Relaxed surfaces of GaAl3N4 (P63mc)

Miller indices refer to the conventional cell with roughly a = 6.3 Å, c = 5.0 Å. A slab's termination, or an adsorbate's site, needn't be the most stable one. Unless it was free, the lattice is the bulk crystal's, which may come from another functional.

A (10-10) slab (12 Al, 4 Ga and 16 N atoms), relaxed in r2SCAN+rVV10:
32
Lattice="5.0717 0 0 0 6.2788 0 0 0 23.0027" pbc="T T F"
N 4.481 0 7.101
N 4.411 3.139 7.09
Ga 2.681 0 7.279
Al 2.66 3.139 7.288
Al 5.039 1.588 7.833
Al 5.039 4.691 7.833
N 1.873 1.598 7.917
N 1.873 4.681 7.917
Al 2.543 1.575 9.75
N 4.436 1.605 9.698
Al 2.543 4.704 9.75
N 4.436 4.674 9.698
N 1.968 0 10.599
Ga 5.062 0 10.575
N 1.897 3.139 10.561
Al 5.061 3.139 10.579
Al 2.526 0 12.424
N 4.432 0 12.442
Ga 2.526 3.139 12.428
N 4.503 3.139 12.404
N 1.9 1.534 13.304
Al 0.007 1.564 13.253
Al 0.007 4.715 13.253
N 1.9 4.744 13.304
N 4.409 1.541 15.085
N 4.409 4.738 15.085
Al 2.503 1.552 15.17
Al 2.503 4.727 15.17
Al 0.124 0 15.715
Ga 0.145 3.139 15.724
N 1.875 0 15.913
N 1.945 3.139 15.902

A (11-20) slab (24 Al, 8 Ga and 32 N atoms), relaxed in r2SCAN+rVV10:
64
Lattice="5.0717 0 0 0 10.8752 0 0 0 26.4853" pbc="T T F"
N 4.398 0.885 7.043
N 1.862 9.99 7.043
Al 2.638 0.716 7.211
Al 0.102 10.159 7.211
N 1.881 1.807 8.525
Al 5.043 1.876 8.471
Al 2.508 9 8.471
N 4.417 9.069 8.525
N 4.477 3.611 8.652
N 1.941 7.264 8.652
Ga 2.666 3.514 8.81
Ga 0.13 7.361 8.81
Al 2.534 0.883 10.123
N 4.44 0.887 10.065
Al 5.061 4.534 10.12
Al 2.525 6.341 10.12
N 1.904 9.988 10.065
Al 5.07 9.992 10.123
N 1.886 4.556 10.188
N 4.422 6.319 10.188
Ga 5.065 1.83 11.648
Ga 2.529 9.045 11.648
N 1.972 1.827 11.661
Al 2.537 3.639 11.731
N 4.437 3.676 11.716
Al 0.001 7.236 11.731
N 1.901 7.199 11.716
N 4.508 9.048 11.661
Al 2.533 0.9 13.222
N 4.435 0.883 13.241
N 1.899 4.554 13.245
N 4.435 6.321 13.245
N 1.899 9.992 13.241
Al 5.069 9.975 13.222
Al 5.069 4.538 13.263
Al 2.533 6.337 13.263
Al 0.001 1.799 14.754
N 1.901 1.762 14.769
Ga 2.529 3.608 14.837
N 4.508 3.61 14.824
N 1.972 7.265 14.824
Ga 5.065 7.267 14.837
Al 2.537 9.076 14.754
N 4.437 9.113 14.769
N 4.422 0.881 16.298
N 1.886 9.994 16.298
Al 2.525 0.904 16.365
N 1.904 4.551 16.421
Al 5.07 4.555 16.362
Al 2.534 6.32 16.362
N 4.44 6.324 16.421
Al 5.061 9.972 16.365
Ga 0.13 1.923 17.675
Ga 2.666 8.952 17.675
N 1.941 1.827 17.833
N 4.477 9.049 17.833
Al 2.508 3.562 18.015
N 4.417 3.631 17.96
N 1.881 7.244 17.96
Al 5.043 7.313 18.015
Al 0.102 4.722 19.275
Al 2.638 6.154 19.275
N 1.862 4.553 19.442
N 4.398 6.323 19.442

A (21-30) slab (30 Al, 10 Ga and 40 N atoms), relaxed in r2SCAN+rVV10:
80
Lattice="5.0717 0 0 0 16.6122 0 0 0 25.5728" pbc="T T F"
N 4.395 12.44 7.045
Al 2.636 12.304 7.24
N 1.86 10.7 7.363
Al 0.101 10.898 7.497
N 4.477 15.401 8.116
N 1.877 13.612 8.337
Al 5.042 13.671 8.271
Ga 2.675 15.329 8.286
Al 2.506 9.994 8.951
N 4.416 10.073 8.992
N 4.409 1.748 9.143
Al 5.038 0.04 9.336
Al 2.658 1.682 9.33
N 1.872 0.019 9.418
N 1.943 8.314 9.423
Ga 0.133 8.441 9.561
N 4.437 13.001 10.022
N 4.48 4.724 10.142
Al 2.532 13.004 10.079
Al 5.037 2.98 10.343
Ga 2.672 4.67 10.315
N 1.903 11.255 10.338
N 1.873 2.942 10.419
Al 5.07 11.274 10.393
Al 2.524 7.696 11.045
N 4.42 7.683 11.11
Al 2.54 16.005 11.141
N 4.436 16.051 11.105
Al 5.059 5.92 11.399
N 1.969 14.228 11.408
Ga 5.06 14.239 11.39
N 1.883 5.958 11.455
N 4.437 2.363 12.108
Ga 2.515 10.64 12.091
N 4.505 10.644 12.088
Al 2.54 2.372 12.162
N 1.898 0.62 12.419
Al 5.058 0.616 12.438
N 1.901 8.822 12.446
Al 0.004 8.867 12.438
Al 2.54 5.372 13.135
N 4.436 5.417 13.127
Al 2.522 13.623 13.135
N 4.434 13.619 13.154
Al 0.004 11.867 13.411
N 1.969 3.595 13.485
Ga 5.051 3.599 13.482
N 1.901 11.876 13.465
N 4.419 8.281 14.118
Ga 2.525 0 14.183
N 4.505 0.011 14.165
Al 2.524 8.319 14.174
Al 0.004 14.846 14.432
Al 5.06 6.543 14.528
N 1.884 6.556 14.463
N 1.9 14.801 14.468
Al 2.534 2.965 15.18
N 4.438 2.984 15.234
Al 2.501 11.259 15.23
N 4.409 11.297 15.154
Ga 0.136 9.569 15.258
N 1.944 9.515 15.431
Al 5.068 1.235 15.494
N 1.902 1.238 15.551
Ga 2.669 5.798 16.012
N 4.478 5.925 16.15
Al 0.123 12.557 16.243
Al 2.502 14.199 16.237
N 4.408 14.22 16.154
N 1.874 12.491 16.43
N 1.88 4.166 16.581
Al 5.042 4.245 16.622
N 4.413 0.627 17.236
Al 2.506 0.568 17.302
Ga 0.14 15.523 17.287
N 1.941 15.45 17.457
Al 2.636 3.341 18.075
N 4.396 3.539 18.21
Al 0.1 1.935 18.333
N 1.86 1.799 18.528

A (10-10) slab (18 Al, 6 Ga and 24 N atoms), relaxed in r2SCAN+rVV10 with the first 24 atoms held:
48
Lattice="5.0717 0 0 0 6.2788 0 0 0 28.4403" pbc="T T F"
Ga 0.005 0 10.595
N 1.985 0 10.595
Al 0.001 3.139 10.588
N 1.907 3.139 10.554
Al 2.537 0 12.415
N 4.443 0 12.449
Ga 2.541 3.139 12.408
N 4.521 3.139 12.408
N 1.907 1.534 13.334
Al 0.001 1.564 13.317
Al 0.001 4.715 13.317
N 1.907 4.745 13.334
N 4.443 1.534 15.106
Al 2.537 1.564 15.123
Al 2.537 4.715 15.123
N 4.443 4.745 15.106
Al 0.001 0 16.026
N 1.907 0 15.992
Ga 0.005 3.139 16.033
N 1.985 3.139 16.033
Ga 2.541 0 17.845
N 4.521 0 17.845
Al 2.537 3.139 17.852
N 4.443 3.139 17.886
N 4.497 0 7.101
N 4.428 3.139 7.092
Ga 2.697 0 7.275
Al 2.677 3.139 7.285
Al 5.054 1.587 7.837
Al 5.054 4.692 7.837
N 1.889 1.598 7.916
N 1.889 4.68 7.916
Al 2.562 1.574 9.744
N 4.453 1.604 9.701
Al 2.562 4.704 9.744
N 4.453 4.675 9.701
Al 0.026 1.574 18.697
N 1.918 1.604 18.739
Al 0.026 4.704 18.697
N 1.918 4.675 18.739
N 4.425 1.598 20.524
N 4.425 4.68 20.524
Al 2.519 1.587 20.603
Al 2.519 4.692 20.603
Ga 0.161 0 21.165
Al 0.141 3.139 21.155
N 1.962 0 21.339
N 1.892 3.139 21.348
